Relaxed structures from a DFT study of these cases:
- an O vacancy with added 2 H near the interface of amorphous HfO2 on amorphous InGaZnO4
- an O vacancy near the interface of amorphous HfO2 on amorphous InGaZnO4

They can include metastable forms and reference structures, such as a clean host or a free molecule. Learned potentials proposed many of the starting structures, and made any amorphous part.

A periodic cell (Ga20H2Hf40In20O159Zn20, charge +2), relaxed in r2SCAN:
261
Lattice="11 0 0 0 11 0 0 0 26.3517" pbc="T T T"
O 7.911 1.048 0.034
O 6.081 8.407 0.075
In 1.728 9.335 0.236
O 4.369 5.725 0.443
O 5.193 0.093 0.469
Ga 0.854 4.351 0.722
O 3.447 8.287 0.674
In 9.551 2.16 0.918
O 10.367 5.607 0.862
Zn 5.237 2.033 1.007
O 0.223 7.976 1.112
O 7.643 9.79 1.514
Zn 6.997 7.524 1.586
O 7.189 5.447 1.683
In 4.845 9.584 1.832
O 0.749 10.309 1.85
In 1.889 1.053 1.933
In 9.706 9.579 1.871
O 0.741 2.844 1.978
O 1.841 5.377 1.983
Zn 7.274 0.601 2.062
O 3.666 2.163 2.203
Ga 9 5.526 2.234
In 3.642 6.617 2.226
O 6.649 2.429 2.337
O 8.806 7.478 2.292
Ga 0.662 6.787 2.472
O 9.233 3.675 2.646
O 9.263 0.857 2.657
O 5.376 7.762 2.769
O 3.207 10.455 2.843
Zn 2.956 3.792 2.88
Zn 6.211 4.213 2.888
O 1.995 7.838 3.137
O 4.527 4.889 3.448
O 5.86 10.868 3.399
O 10.469 5.944 3.633
Ga 1.618 9.623 3.59
Zn 4.242 0.945 3.721
Zn 8.16 2.448 3.847
In 0.112 3.858 3.795
O 10.363 9.299 3.932
O 1.235 0.622 4.107
O 7.697 5.988 4.502
In 9.149 7.611 4.517
In 10.205 0.383 4.612
O 2.008 4.012 4.574
In 5.818 7.184 4.731
Ga 6.85 10.379 4.842
O 3.701 6.826 4.943
O 6.785 3.265 5.023
O 7.314 8.652 4.983
O 8.184 0.673 5.236
O 10.206 2.637 5.194
O 3.752 1.738 5.397
In 3.688 4.797 5.522
O 2.084 9.438 5.454
Ga 7.296 4.81 5.859
In 2.042 0.625 6.098
Zn 5.443 2.161 6.066
Ga 3.03 8.012 6.129
O 5.993 0.083 6.335
O 5.675 5.606 6.296
O 9.947 7.526 6.476
O 10.976 10.748 6.514
O 4.78 8.478 6.724
Zn 0.42 8.81 6.759
Ga 10.643 3.047 6.937
Ga 7.74 0.957 7.089
O 0.094 4.761 7.408
O 8.365 4.894 7.367
O 1.857 7.436 7.414
O 3.321 4.435 7.538
Ga 4.908 10.141 7.493
O 1.006 1.919 7.618
Ga 9.789 6.096 7.569
O 6.465 2.23 7.708
Zn 5.624 6.969 7.691
O 3.181 10.763 7.734
O 9.202 2.165 7.771
Zn 1.781 5.581 7.998
O 8.476 10.593 8.092
In 10.408 0.398 8.46
O 7.228 7.247 8.711
In 7.801 3.466 8.876
O 0.633 9.553 8.853
O 5.79 10.396 9.067
Zn 2.062 2.241 9.15
Ga 4.239 4.524 9.205
O 4.514 6.445 9.177
O 10.267 6.655 9.327
In 7.593 9.169 9.268
Ga 2.413 10.026 9.267
Zn 5.502 1.37 9.458
O 3.939 2.676 9.599
O 6.116 4.495 9.932
O 2.4 5.386 10.004
Ga 10.937 8.309 10.039
O 3.669 8.936 10.035
O 2.172 0.469 10.333
O 7.152 2.003 10.285
O 10.054 0.929 10.444
Ga 3.177 7.144 10.407
In 6.301 6.581 10.55
O 8.954 3.981 10.627
O 9.322 9.001 10.601
Ga 9.632 5.69 10.776
O 1.273 2.719 10.915
O 1.43 7.87 11.057
O 6.538 8.732 11.125
Ga 4.968 9.796 11.165
O 5.066 0.632 11.338
In 8.236 0.647 11.347
Zn 0.629 0.563 11.549
Ga 1.675 4.387 11.452
In 3.411 1.847 11.596
O 8.191 6.438 11.645
Zn 6.871 3.452 11.65
O 4.504 6.729 11.777
O 0.034 5.193 11.871
O 3.442 3.978 12.136
In 9.931 3.169 12.382
In 8.644 8.427 12.533
O 0.3 9.923 12.585
H 6.446 4.571 12.834
O 7.913 2.159 12.892
Ga 3.755 5.556 12.939
Ga 1.126 8.309 12.917
O 4.399 9.374 12.902
O 8.05 10.47 13.007
O 10.798 1.517 13.215
O 10.506 7.435 13.341
O 2.695 1.03 13.362
O 2.195 6.596 13.391
O 1.186 3.875 13.62
Zn 7.771 5.669 13.56
Zn 5.729 8.351 13.724
O 9.462 4.553 13.932
Zn 10.241 10.695 13.942
O 7.409 7.574 13.983
Hf 0.272 5.676 14.111
Zn 3.36 10.347 14.143
Hf 1.424 2.099 14.481
Hf 7.38 0.978 14.59
O 4.37 5.602 14.668
O 1.936 8.797 14.677
O 5.598 2.282 15.08
O 7.32 5.017 15.426
Hf 3.103 7.243 15.356
O 8.902 10.859 15.36
O 0.608 0.277 15.529
Hf 5.57 4.227 15.498
O 4.848 8.246 15.496
O 8.403 2.325 15.704
H 7.739 7.663 15.701
O 6.014 10.851 15.712
O 1.692 5.751 15.789
O 2.867 2.636 15.89
O 10.205 5.979 15.87
O 0.073 2.762 15.957
Hf 9.177 4.237 16.123
O 3.246 10.749 16.052
Hf 9.931 1.141 16.551
Hf 4.479 1.237 16.553
O 7.65 7.868 16.673
Hf 1.349 9.749 16.693
Hf 5.988 9.196 16.995
O 10.845 8.258 17.073
O 2.486 7.897 17.178
O 5.367 4.377 17.404
Hf 0.586 6.383 17.405
Hf 1.715 3.303 17.527
O 10.857 4.338 17.651
O 10.298 10.588 17.821
O 8.262 4.641 17.858
O 5.855 1.527 18.025
O 5.267 7.538 18.062
Hf 9.112 8.735 18.139
O 7.513 10.013 18.25
O 9.281 1.963 18.301
O 3.432 2.259 18.301
Hf 6.723 6.075 18.301
O 2.109 10.294 18.391
O 2.081 5.135 18.531
O 4.879 10.098 18.477
O 0.946 1.939 18.71
Hf 3.531 8.538 19.069
Hf 5.189 3.206 19.217
O 8.122 7.231 19.176
Hf 9.774 3.765 19.276
O 10.572 6.207 19.283
Hf 6.292 0.279 19.712
Hf 9.862 0.468 19.674
Hf 2.564 0.836 19.736
O 1.673 7.792 19.708
O 5.81 5.275 19.794
O 10.012 9.063 19.909
O 6.836 2.515 20.195
O 4.572 1.294 20.388
O 8.55 4.794 20.444
Hf 1.369 5.797 20.359
O 3.018 9.939 20.625
O 8.16 0.054 20.655
O 0.597 0.191 20.683
O 0.355 4.093 20.694
O 4.256 7.606 20.69
O 9.71 2.216 20.78
O 4.131 3.835 20.823
Hf 9.257 6.65 20.922
Hf 0.804 9.125 21.078
O 2.273 2.049 21.393
O 6.003 9.971 21.417
Hf 4.637 5.728 21.654
O 0.143 7.055 21.738
Hf 7.537 3.588 21.779
O 7.934 7.832 21.832
Hf 0.395 2.321 21.914
O 2.514 5.926 21.986
O 6.494 5.226 22.316
Hf 4.199 9.24 22.29
Hf 7.925 9.79 22.329
Hf 4.127 2.351 22.361
O 10.101 9.583 22.518
O 2.105 8.688 22.606
O 4.034 0.238 22.848
O 8.942 5.589 22.799
O 6.168 2.451 22.881
O 5.095 7.405 23.106
O 4.143 4.307 23.239
O 8.731 2.908 23.264
O 0.6 0.86 23.449
O 0.433 3.458 23.54
Hf 1.528 6.966 23.473
Hf 7.244 6.747 23.565
O 8.52 0.144 23.929
O 7.275 8.8 24.053
O 3.263 2.13 24.311
Hf 9.678 4.445 24.375
Hf 10.389 10.443 24.359
O 3.971 9.28 24.514
O 6.123 0.328 24.569
Hf 7.324 2.003 24.585
O 0.083 6.041 24.591
O 2.949 6.349 24.701
Hf 4.128 0.254 24.89
O 5.902 5.866 24.901
O 0.613 8.643 24.87
Hf 1.202 2.063 25.024
Hf 3.988 4.357 25.212
O 8.508 6.357 25.205
Hf 4.579 7.426 25.342
O 8.219 3.626 25.61
O 5.559 3.079 25.743
Hf 7.271 10.029 25.77
O 10.793 0.791 25.911
O 10.727 3.333 25.923
Hf 10.155 7.302 25.864
O 9.294 9.265 25.865
O 2.246 3.698 26.022
O 2.382 0.403 26.119
Zn 6.824 4.821 26.257

A periodic cell (Ga20H2Hf40In20O159Zn20, charge +2), relaxed in r2SCAN:
261
Lattice="11 0 0 0 11 0 0 0 26.3517" pbc="T T T"
O 7.9 1.052 0.042
O 6.065 8.392 0.104
In 1.732 9.303 0.245
O 4.381 5.692 0.441
O 5.202 0.068 0.456
Ga 0.853 4.324 0.707
O 3.449 8.256 0.667
In 9.568 2.125 0.911
O 10.365 5.575 0.861
Zn 5.241 2.009 0.991
O 0.224 7.942 1.12
O 7.642 9.778 1.523
Zn 6.984 7.482 1.586
O 7.186 5.415 1.676
In 4.854 9.555 1.822
In 1.89 1.027 1.908
In 9.703 9.542 1.864
O 0.747 10.281 1.85
O 0.732 2.813 1.961
O 1.839 5.345 1.979
Zn 7.275 0.588 2.066
O 3.661 2.142 2.185
Ga 8.998 5.496 2.225
In 3.641 6.588 2.208
O 8.794 7.446 2.288
O 6.624 2.404 2.351
Ga 0.666 6.758 2.48
O 9.228 3.648 2.635
O 9.262 0.84 2.657
O 5.367 7.731 2.776
O 3.209 10.433 2.825
Zn 2.957 3.767 2.875
Zn 6.202 4.193 2.882
O 2.002 7.811 3.135
O 5.854 10.841 3.396
O 4.522 4.865 3.454
O 10.464 5.916 3.631
Ga 1.627 9.601 3.577
Zn 4.243 0.929 3.702
Zn 8.159 2.428 3.84
In 0.108 3.828 3.778
O 10.347 9.27 3.928
O 1.233 0.598 4.094
O 7.68 5.96 4.503
In 9.131 7.585 4.507
In 10.2 0.355 4.596
O 2.001 3.975 4.568
In 5.8 7.149 4.735
Ga 6.841 10.347 4.837
O 6.792 3.234 5.03
O 3.686 6.788 4.958
O 7.296 8.62 4.99
O 8.178 0.639 5.229
O 10.201 2.612 5.181
O 3.751 1.722 5.383
O 2.077 9.414 5.444
In 3.673 4.761 5.526
Ga 7.286 4.784 5.862
In 2.036 0.608 6.077
Zn 5.444 2.134 6.051
Ga 3.013 7.986 6.127
O 5.986 0.054 6.333
O 5.661 5.567 6.305
O 9.934 7.505 6.464
O 10.968 10.726 6.501
O 4.763 8.447 6.728
Zn 0.403 8.79 6.741
Ga 10.642 3.028 6.921
Ga 7.737 0.936 7.072
O 0.089 4.739 7.404
O 8.361 4.873 7.366
O 1.839 7.424 7.417
Ga 4.89 10.116 7.48
O 1.003 1.898 7.6
O 3.3 4.427 7.551
Ga 9.786 6.075 7.554
O 6.462 2.207 7.701
Zn 5.595 6.936 7.694
O 3.165 10.743 7.713
O 9.199 2.142 7.752
Zn 1.766 5.573 8.012
O 8.46 10.577 8.092
In 10.399 0.38 8.442
O 7.212 7.219 8.697
O 0.607 9.533 8.844
In 7.808 3.439 8.869
Zn 2.073 2.213 9.121
O 5.761 10.37 9.066
Ga 4.228 4.498 9.212
O 4.513 6.41 9.208
In 7.576 9.14 9.244
Ga 2.389 9.993 9.237
O 10.274 6.643 9.31
Zn 5.509 1.358 9.429
O 3.944 2.651 9.575
O 6.115 4.458 9.939
O 2.383 5.376 10.03
Ga 10.917 8.3 10.041
O 3.651 8.895 9.982
O 2.183 0.436 10.309
O 7.162 1.974 10.269
O 10.054 0.908 10.425
Ga 3.166 7.126 10.428
In 6.305 6.545 10.543
O 8.998 3.94 10.588
O 9.292 8.979 10.596
Ga 9.64 5.657 10.739
O 1.303 2.685 10.896
O 1.409 7.861 11.065
O 6.51 8.713 11.101
Ga 4.944 9.803 11.09
O 5.084 0.632 11.32
In 8.243 0.617 11.332
Zn 0.637 0.582 11.524
Ga 1.668 4.348 11.469
In 3.414 1.818 11.573
Zn 6.81 3.395 11.637
O 8.197 6.381 11.61
O 4.514 6.72 11.82
O 0.022 5.178 11.873
O 3.472 3.95 12.103
In 9.864 3.155 12.394
In 8.569 8.4 12.508
O 0.285 9.933 12.549
H 6.413 4.525 12.827
O 4.296 9.369 12.798
O 7.907 2.146 12.878
Ga 3.742 5.512 12.943
Ga 1.097 8.326 12.909
O 8.045 10.459 13.003
O 10.801 1.533 13.198
O 2.692 1.019 13.343
O 2.171 6.564 13.374
O 10.477 7.432 13.357
Zn 7.704 5.638 13.541
Zn 5.593 8.22 13.507
O 1.228 3.891 13.588
O 7.276 7.511 13.841
Zn 10.248 10.697 13.915
O 9.483 4.544 13.983
Hf 0.257 5.667 14.059
Zn 3.348 10.322 14.121
Hf 1.439 2.101 14.458
Hf 7.387 0.924 14.589
O 4.287 5.545 14.694
O 1.887 8.779 14.66
O 5.609 2.249 15.061
Hf 3.019 7.204 15.33
O 4.758 8.213 15.348
O 7.309 4.97 15.399
O 8.945 10.847 15.352
O 0.647 0.281 15.498
Hf 5.548 4.194 15.487
O 8.394 2.296 15.704
H 9.404 6.89 15.724
O 6.053 10.817 15.712
O 1.519 5.785 15.781
O 2.881 2.649 15.855
O 0.077 2.75 15.93
O 10.014 6.154 15.892
O 3.291 10.711 16.028
Hf 9.128 4.154 16.147
Hf 9.977 1.116 16.547
Hf 4.495 1.224 16.537
Hf 1.324 9.772 16.716
Hf 5.9 9.032 16.808
O 7.601 8.066 16.892
O 10.81 8.286 17.124
O 2.434 7.888 17.151
O 5.359 4.319 17.384
Hf 1.724 3.352 17.484
O 10.853 4.434 17.522
Hf 0.638 6.475 17.537
O 8.245 4.685 17.838
O 10.469 10.628 17.846
O 5.129 7.416 17.927
O 5.814 1.475 18.03
O 9.33 2.072 18.233
Hf 9.053 8.797 18.18
O 3.424 2.263 18.265
Hf 6.72 6.12 18.297
O 2.227 10.316 18.346
O 2.087 5.155 18.531
O 5.101 9.934 18.509
O 7.953 10.443 18.55
O 0.969 2.05 18.707
Hf 3.544 8.529 19.047
Hf 5.166 3.188 19.194
O 8.082 7.24 19.236
Hf 9.849 3.871 19.269
O 10.564 6.095 19.308
Hf 9.643 0.535 19.625
O 1.627 7.751 19.624
Hf 2.525 0.865 19.714
Hf 6.302 0.264 19.774
O 5.793 5.271 19.77
O 9.98 8.845 19.993
O 6.814 2.489 20.162
O 4.53 1.278 20.371
O 8.562 4.812 20.439
Hf 1.403 5.779 20.42
O 0.456 0.182 20.597
O 2.978 9.931 20.602
O 9.649 2.295 20.728
O 0.409 4.067 20.713
O 4.237 7.589 20.655
O 4.102 3.819 20.804
O 8.125 0.183 20.921
Hf 9.26 6.699 20.929
Hf 0.75 9.135 21.061
O 2.234 1.995 21.414
O 5.984 9.928 21.426
Hf 4.666 5.703 21.644
Hf 7.573 3.534 21.729
O 0.179 7.004 21.743
Hf 0.342 2.265 21.893
O 7.909 7.822 21.87
O 2.552 5.932 22.017
Hf 4.118 2.33 22.346
O 6.519 5.178 22.298
Hf 4.17 9.22 22.27
Hf 7.897 9.775 22.396
O 2.076 8.688 22.584
O 10.098 9.53 22.553
O 4.029 0.215 22.835
O 8.961 5.591 22.803
O 6.172 2.423 22.851
O 5.087 7.373 23.079
O 8.749 2.862 23.238
O 4.155 4.279 23.227
O 0.579 0.822 23.436
O 0.429 3.414 23.517
Hf 1.53 6.974 23.489
Hf 7.25 6.708 23.561
O 8.524 0.096 23.996
O 7.242 8.758 24.105
O 3.26 2.103 24.298
Hf 9.684 4.419 24.348
Hf 10.4 10.403 24.379
O 3.966 9.252 24.495
O 6.125 0.304 24.554
Hf 7.321 1.986 24.565
O 0.091 6.013 24.593
O 2.952 6.335 24.713
Hf 4.128 0.228 24.875
O 5.893 5.842 24.888
O 0.623 8.609 24.882
Hf 1.2 2.044 24.999
Hf 3.989 4.339 25.2
O 8.504 6.334 25.213
Hf 4.588 7.411 25.327
O 8.206 3.619 25.562
O 5.556 3.054 25.727
Hf 7.27 10.018 25.787
O 10.81 0.769 25.917
O 10.722 3.311 25.906
Hf 10.154 7.262 25.871
O 9.302 9.233 25.892
O 2.243 3.675 26.005
O 2.387 0.368 26.108
Zn 6.822 4.8 26.245

A periodic cell (Ga20H2Hf40In20O159Zn20, charge +4), relaxed in r2SCAN:
261
Lattice="11 0 0 0 11 0 0 0 26.3517" pbc="T T T"
O 7.915 0.991 0.033
O 6.085 8.36 0.083
In 1.725 9.292 0.256
O 4.386 5.677 0.422
O 5.203 0.054 0.481
Ga 0.861 4.309 0.742
O 3.455 8.247 0.665
O 10.346 5.553 0.791
In 9.526 2.111 0.923
Zn 5.235 2 1.012
O 0.211 7.923 1.122
O 7.658 9.751 1.512
Zn 6.981 7.477 1.596
O 7.185 5.41 1.672
In 4.85 9.549 1.844
In 9.713 9.523 1.88
O 0.765 10.262 1.885
In 1.909 1.02 1.959
O 0.795 2.827 2.02
O 1.825 5.357 2.012
Zn 7.264 0.556 2.07
O 3.683 2.146 2.24
Ga 9.011 5.492 2.182
In 3.641 6.573 2.177
O 6.657 2.406 2.33
O 8.784 7.432 2.315
Ga 0.679 6.79 2.519
O 9.254 3.656 2.616
O 9.252 0.848 2.679
O 5.35 7.721 2.781
Zn 2.969 3.766 2.944
Zn 6.191 4.185 2.891
O 3.232 10.434 2.872
O 2.03 7.818 3.171
O 5.877 10.841 3.436
O 4.529 4.904 3.502
O 10.46 5.923 3.626
Ga 1.654 9.606 3.612
Zn 4.266 0.931 3.74
Zn 8.181 2.433 3.813
In 0.12 3.855 3.786
O 10.331 9.273 3.958
O 1.252 0.595 4.121
In 9.098 7.586 4.514
In 10.213 0.368 4.606
O 2.006 3.975 4.643
O 7.631 5.967 4.559
In 5.768 7.109 4.731
Ga 6.854 10.345 4.888
O 6.812 3.228 5.01
O 7.254 8.601 5.036
O 3.679 6.788 5.087
O 10.19 2.647 5.177
O 8.199 0.634 5.264
O 3.769 1.741 5.43
O 2.088 9.435 5.5
In 3.645 4.76 5.623
Ga 7.261 4.762 5.892
Zn 5.502 2.121 6.02
In 2.052 0.624 6.111
Ga 3.025 8.025 6.219
O 6.024 0.072 6.4
O 5.621 5.492 6.409
O 9.948 7.546 6.462
O 10.992 10.815 6.535
Zn 0.382 8.871 6.731
O 4.768 8.471 6.825
Ga 10.65 3.081 6.897
Ga 7.817 0.983 7.098
O 0.109 4.791 7.403
O 8.352 4.911 7.384
Ga 9.784 6.109 7.536
O 1.844 7.529 7.533
Ga 4.917 10.141 7.538
O 1.028 1.977 7.611
O 6.515 2.278 7.686
O 3.19 4.447 7.73
Zn 5.688 6.969 7.694
O 9.252 2.19 7.781
O 3.222 10.84 7.803
Zn 1.719 5.717 8.098
O 8.557 10.657 8.15
In 10.484 0.499 8.522
O 7.301 7.262 8.715
Zn 2.246 2.8 8.767
O 0.659 9.644 8.834
In 7.848 3.489 8.913
O 5.823 10.4 9.122
Zn 5.551 1.397 9.287
O 4.66 6.492 9.294
O 10.395 6.691 9.273
In 7.671 9.199 9.251
Ga 2.434 10.072 9.303
Ga 4.28 4.616 9.369
O 4.017 2.728 9.564
Ga 0.013 8.341 9.957
O 3.752 9.004 10.055
O 7.292 1.883 10.16
O 6.124 4.43 10.203
O 2.562 5.536 10.166
O 9.238 4.01 10.367
O 2.045 0.357 10.503
Ga 3.301 7.266 10.542
O 9.405 9.043 10.527
O 10.125 1.067 10.593
In 6.407 6.626 10.566
O 1.446 2.957 10.724
Ga 9.768 5.712 10.705
O 1.48 8.009 11.07
Ga 5.105 9.958 11.089
O 5.089 0.859 11.246
O 6.655 8.804 11.159
In 8.258 0.742 11.499
In 3.246 1.806 11.456
Zn 6.19 2.873 11.511
Ga 1.904 4.514 11.608
O 8.305 6.484 11.561
Zn 0.59 0.225 11.71
In 10.481 2.988 11.741
O 0.13 5.155 11.812
O 4.712 6.816 11.998
O 3.733 3.964 12.139
In 8.849 8.556 12.497
O 10.955 9.731 12.72
O 4.524 9.584 12.814
Ga 1.082 8.217 12.919
O 7.269 2.097 12.96
Ga 3.887 5.538 13.042
O 8.151 10.512 13.109
O 10.827 1.549 13.205
O 10.484 7.27 13.231
O 2.649 0.977 13.277
Zn 8.039 5.659 13.268
O 2.205 6.451 13.263
O 1.337 3.809 13.515
Zn 5.593 8.217 13.53
H 7.01 3.572 13.75
O 9.455 4.378 13.773
O 7.461 7.539 13.905
Hf 0.199 5.527 14.016
Zn 3.37 10.323 14.106
Zn 10.187 10.795 14.106
O 6.803 4.433 14.21
Hf 1.53 2.064 14.512
O 1.934 8.747 14.534
Hf 7.321 0.967 14.711
O 4.207 5.525 14.835
H 7.631 7.659 14.875
O 5.719 2.197 15.373
Hf 3.007 7.245 15.394
O 4.84 8.155 15.352
O 0.59 0.313 15.504
O 8.887 10.966 15.547
O 9.856 6.002 15.58
O 8.529 2.413 15.664
O 3.179 2.626 15.73
O 1.425 5.863 15.736
O 5.987 10.733 15.652
Hf 5.156 4.054 15.797
Hf 8.61 4.397 15.787
O 3.119 10.707 15.99
O 0.529 2.798 16.211
Hf 10.03 1.316 16.63
Hf 4.525 0.987 16.677
O 7.586 7.892 16.749
O 6.842 4.924 16.751
Hf 1.278 9.752 16.753
Hf 5.987 9.114 16.9
O 2.571 8.076 17.132
O 10.772 8.138 17.086
Hf 0.059 6.132 17.244
Hf 2.123 3.256 17.505
O 9.741 4.428 17.464
O 4.298 4.109 17.56
O 10.354 10.612 17.768
O 5.926 1.562 18.069
O 5.163 7.585 18.055
Hf 9.025 8.785 18.07
O 3.379 1.84 18.263
O 1.634 5.039 18.339
Hf 6.643 6.299 18.288
O 7.456 10.062 18.297
O 4.81 10.198 18.261
O 9.308 1.885 18.402
O 2.012 10.315 18.436
O 0.957 2.29 18.866
Hf 3.481 8.608 19.049
O 8.204 7.174 19.158
Hf 5.16 3.142 19.273
Hf 10.155 3.595 19.333
O 10.559 6.056 19.286
O 5.795 5.17 19.615
Hf 6.335 0.298 19.74
Hf 9.844 0.368 19.723
O 1.671 7.817 19.721
Hf 2.55 0.788 19.847
O 9.973 9.15 19.854
O 6.834 2.447 20.248
O 8.606 4.578 20.196
Hf 1.373 5.843 20.299
O 4.573 1.297 20.422
O 4.258 7.555 20.616
O 3.117 9.949 20.612
O 8.152 0.05 20.734
O 0.609 0.158 20.704
O 9.779 2.155 20.841
O 4.041 3.822 20.793
O 0.432 4.124 20.881
Hf 9.243 6.426 20.895
Hf 0.714 9.08 21.102
O 6.016 9.89 21.389
O 2.298 1.991 21.496
Hf 4.624 5.7 21.609
O 0.107 7.001 21.67
Hf 7.663 3.527 21.757
O 8.019 7.722 21.823
O 2.515 5.923 21.947
Hf 0.429 2.275 22.015
O 6.518 5.185 22.164
Hf 4.221 9.199 22.282
Hf 7.933 9.688 22.332
Hf 4.165 2.33 22.392
O 10.116 9.519 22.521
O 2.095 8.657 22.562
O 8.926 5.332 22.68
O 4.069 0.2 22.857
O 6.225 2.456 22.889
O 5.094 7.329 23.058
O 4.165 4.284 23.22
O 8.807 2.788 23.297
O 0.626 0.794 23.5
Hf 7.229 6.657 23.51
Hf 1.556 6.923 23.451
O 0.49 3.401 23.631
O 8.517 0.035 23.944
O 7.231 8.712 24.027
O 3.305 2.099 24.341
Hf 9.703 4.367 24.4
Hf 10.397 10.384 24.387
O 0.09 5.996 24.524
O 3.994 9.223 24.491
O 6.133 0.283 24.573
Hf 7.348 1.949 24.578
O 2.958 6.314 24.691
Hf 4.145 0.2 24.896
O 5.917 5.809 24.871
O 0.631 8.595 24.878
Hf 1.225 1.995 25.085
O 8.557 6.29 25.074
Hf 3.984 4.303 25.198
Hf 4.602 7.381 25.324
O 8.22 3.58 25.613
O 5.561 3.052 25.756
Hf 10.174 7.243 25.826
Hf 7.282 9.973 25.761
O 10.8 0.707 25.947
O 9.287 9.18 25.852
O 10.733 3.254 25.965
O 2.252 3.659 26.045
O 2.403 0.357 26.145
Zn 6.79 4.743 26.262
